SrHfTeO6 (P312)

SrHfTeO6 was built from SrPtTeO6 (P312; itself a constructed crystal) by replacing Pt by Hf.

The geometry is from r2SCAN (VASP, 520 eV cutoff) under symmetry constraints. Values from the hybrid HSE06 (VASP) and PBEsol (VASP) follow a separate relaxation.

Computing times, on virtual CPUs of a shared Intel Xeon server
Method | k-points | One run
r2SCAN (VASP) | 6×6×5 | 2.4 min on 1 CPU
PBEsol (VASP) | 6×6×5 | 73 s on 1 CPU
mBJ (VASP) | 6×6×5 | 3.9 min on 1 CPU
r2SCAN0 (VASP) | 3×3×3 | 2.8 min on 16 CPUs
HSE06 (VASP) | 3×3×3 | 3.4 min on 16 CPUs
One run is the wall time to compute the 9-atom cell from scratch, at fixed geometry with those k-points, plus any analysis of its bands, orbitals and charges, which differs between methods. Semilocal runs correct the energies, forces and stresses of r2SCAN0 (VASP) and HSE06 (VASP) for a coarse k-mesh, and a single run's time leaves them out.

Spin-orbit coupling is left out of the properties listed below, though the crystal holds Te. The HSE06 k-mesh is coarse, which can put its gap about 0.05 eV off.

data_SrHfTeO6
_symmetry_space_group_name_H-M 'P312'
_symmetry_Int_Tables_number 149
_cell_length_a 5.371
_cell_length_b 5.371
_cell_length_c 5.298
_cell_angle_alpha 90
_cell_angle_beta 90
_cell_angle_gamma 120
loop_
_atom_site_label
_atom_site_fract_x
_atom_site_fract_y
_atom_site_fract_z
O1 0.6325 0.0206 0.2949
Sr1 0 0 0
Te1 0.6667 0.3333 0.5
Hf1 0.3333 0.6667 0.5

Band gap (eV): r2SCAN gives 3.50, HSE06 gives 4.72, PBEsol gives 2.73
Formation energy (eV/atom): r2SCAN gives −2.651, HSE06 gives −2.503, PBEsol gives −2.486
Volume per atom (Å³): r2SCAN gives 14.71, HSE06 gives 14.72, PBEsol gives 14.66
Bulk modulus (GPa): r2SCAN gives 99, PBEsol gives 95
Harmonic-mean electron mass (m_e): r2SCAN gives 0.535, HSE06 gives 0.519
Harmonic-mean hole mass (m_e): HSE06 gives 5.10

In r2SCAN the gap is indirect; the valence edge is mainly O p; the conduction edge is mainly O p, Te s and Hf d. mBJ in the program VASP disagrees on the harmonic-mean electron mass, giving 0.803 m_e. r2SCAN0 typically makes a semiconductor's gap 0.7 eV too wide. The hybrid r2SCAN0 in the program VASP disagrees on the band gap, giving 6.00 eV.

At 0 K, PBEsol finds no imaginary vibration at the zone centre.